Relaxed surfaces of GeSeIn2 (P-4m2)

Miller indices refer to the conventional cell with roughly a = 4.4 Å, c = 6.2 Å. A slab's termination, or an adsorbate's site, needn't be the most stable one. Unless it was free, the lattice is the bulk crystal's, which may come from another functional.

A (112) slab (7 Ge, 14 In and 7 Se atoms), relaxed in r2SCAN:
28
Lattice="6.3078 0 0 0 8.6775 0 0 0 27.5574" pbc="T T F"
Ge 3.393 6.275 6.732
Se 3.108 1.944 7.329
In 1.863 4.358 7.753
In 2.011 8.251 7.751
In 4.603 6.158 9.145
Ge 6.211 4.119 9.439
In 4.66 2.028 9.537
Se 6.212 8.404 9.455
In 1.478 3.864 11.514
Ge 3.089 1.805 11.619
Se 3.075 6.135 11.552
In 1.508 8.409 11.757
In 4.622 1.573 13.71
Se 6.211 3.846 13.779
In 4.622 6.119 13.848
Ge 6.204 8.185 13.779
In 1.508 7.96 15.801
Ge 3.089 5.887 15.938
Se 3.075 1.557 16.005
In 1.478 3.828 16.043
In 4.66 5.664 18.021
Ge 6.211 3.573 18.118
Se 6.212 7.966 18.102
In 4.603 1.534 18.412
In 1.863 3.334 19.804
In 2.011 8.119 19.807
Se 3.108 5.748 20.229
Ge 3.393 1.417 20.826

A (113) slab (14 Ge, 28 In and 14 Se atoms), relaxed in r2SCAN with the first 22 atoms held:
56
Lattice="11.6182 0 0 -3.4246 12.1418 0 0 0 26.1056" pbc="T T F"
In 7.14 0.375 11.081
In 5.427 6.446 11.081
Ge 7.825 5.484 11.372
Ge 6.113 11.555 11.372
In 11.08 1.487 11.663
In 9.367 7.558 11.663
Se 2.016 0.569 12.212
Se 0.304 6.64 12.212
In 3.715 2.686 12.762
In 2.003 8.757 12.762
Ge 6.113 1.724 13.053
Ge 4.401 7.795 13.053
In 7.655 3.798 13.344
In 5.943 9.869 13.344
Se 10.21 2.88 13.893
Se 8.498 8.951 13.893
In 0.29 4.997 14.443
In -1.422 11.068 14.443
Ge 2.689 4.035 14.734
Ge 0.976 10.106 14.734
In 5.943 0.038 15.025
In 4.23 6.109 15.025
Se 6.936 11.697 7.1
Ge 3.114 0.509 7.496
Ge 1.466 6.634 7.511
In 0.567 1.149 7.962
In -0.585 7.989 8.33
Se 6.993 1.907 8.834
Se 5.39 8.016 8.821
In 4.366 2.346 8.852
In 2.827 8.433 8.854
In 6.912 10.263 9.234
Ge -0.35 3.074 9.543
In 8.744 3.706 9.713
Ge -2.248 9.328 9.74
In 1.077 5.274 9.853
In -0.581 11.386 9.851
Se 3.642 4.353 10.533
Se 1.994 10.403 10.507
Se 6.828 5.233 15.56
Se 5.106 11.3 15.611
In 10.234 1.276 16.254
In 8.516 7.416 16.251
In 2.777 2.04 16.388
Ge -0.608 6.519 16.37
Ge 0.986 0.16 16.564
In 1.031 8.583 16.872
In 7.154 3.123 17.199
Se 5.204 1.382 17.298
Se 3.506 7.497 17.27
In 5.526 9.195 17.304
In 10.283 4.501 17.763
In -2.166 10.186 18.15
Ge 9.215 2.285 18.586
Ge 7.608 8.314 18.61
Se 0.239 9.831 18.983
